Relaxed structures: Nb2Te2Se

Superlattices of Nb2Te2Se and Nb2Te2S were built with (100) interfaces. Each has n planes of Se and then n of S, and n was varied. Indices refer to the conventional cell of the ordered crystal (C2/m). Each stands free: its atoms and lattice relaxed, so the two kinds of layer share one in-plane lattice. The two pure crystals are given unstrained, in the same structure.

Nb2Te2Se (C2/m), relaxed in PBEsol (VASP):
{"group": "C2/m", "cell": {"a": 14.71, "b": 3.473, "c": 10.321, "beta": 123.05}, "sites": [["Nb", "4i", 0.1621, 0, 0.3662], ["Nb", "4i", 0.2459, 0.5, 0.8702], ["Se", "4i", 0.126, 0.5, 0.1507], ["Te", "4i", 0.084, 0, 0.8259], ["Te", "4i", 0.126, 0.5, 0.5419]]}

Nb4Te4SeS (Cm), 1 + 1 superlattice, relaxed in PBEsol (VASP):
{"group": "Cm", "cell": {"a": 14.647, "b": 3.436, "c": 10.247, "beta": 122.64}, "sites": [["Nb", "2a", 0.162, 0, 0.3595], ["Nb", "2a", 0.243, 0.5, 0.8678], ["Nb", "2a", 0.2505, 0, 0.1301], ["Nb", "2a", 0.3372, 0.5, 0.633], ["S", "2a", 0.1364, 0.5, 0.1628], ["Se", "2a", 0.3749, 0, 0.8515], ["Te", "2a", 0.081, 0, 0.8273], ["Te", "2a", 0.1254, 0.5, 0.5391], ["Te", "2a", 0.3759, 0, 0.4583], ["Te", "2a", 0.4135, 0.5, 0.1705]]}

Nb4Te4SeS (P2/m), 2 + 2 superlattice, relaxed in PBEsol (VASP):
{"group": "P2/m", "cell": {"a": 10.248, "b": 3.436, "c": 12.567, "beta": 100.77}, "sites": [["Nb", "2m", 0.1279, 0, 0.2583], ["Nb", "2m", 0.2027, 0, 0.8377], ["Nb", "2n", 0.3007, 0.5, 0.6628], ["Nb", "2n", 0.3821, 0.5, 0.2502], ["S", "2m", 0.4714, 0, 0.6354], ["Se", "2n", 0.0213, 0.5, 0.8725], ["Te", "2m", 0.0847, 0, 0.6256], ["Te", "2m", 0.2599, 0, 0.0874], ["Te", "2n", 0.2502, 0.5, 0.4202], ["Te", "2n", 0.4162, 0.5, 0.8763]]}

Nb2Te2S (C2/m), relaxed in PBEsol (VASP):
{"group": "C2/m", "cell": {"a": 14.581, "b": 3.403, "c": 10.175, "beta": 122.14}, "sites": [["Nb", "4i", 0.1629, 0, 0.3608], ["Nb", "4i", 0.2461, 0.5, 0.8676], ["S", "4i", 0.137, 0.5, 0.1624], ["Te", "4i", 0.0832, 0, 0.8318], ["Te", "4i", 0.1236, 0.5, 0.5391]]}
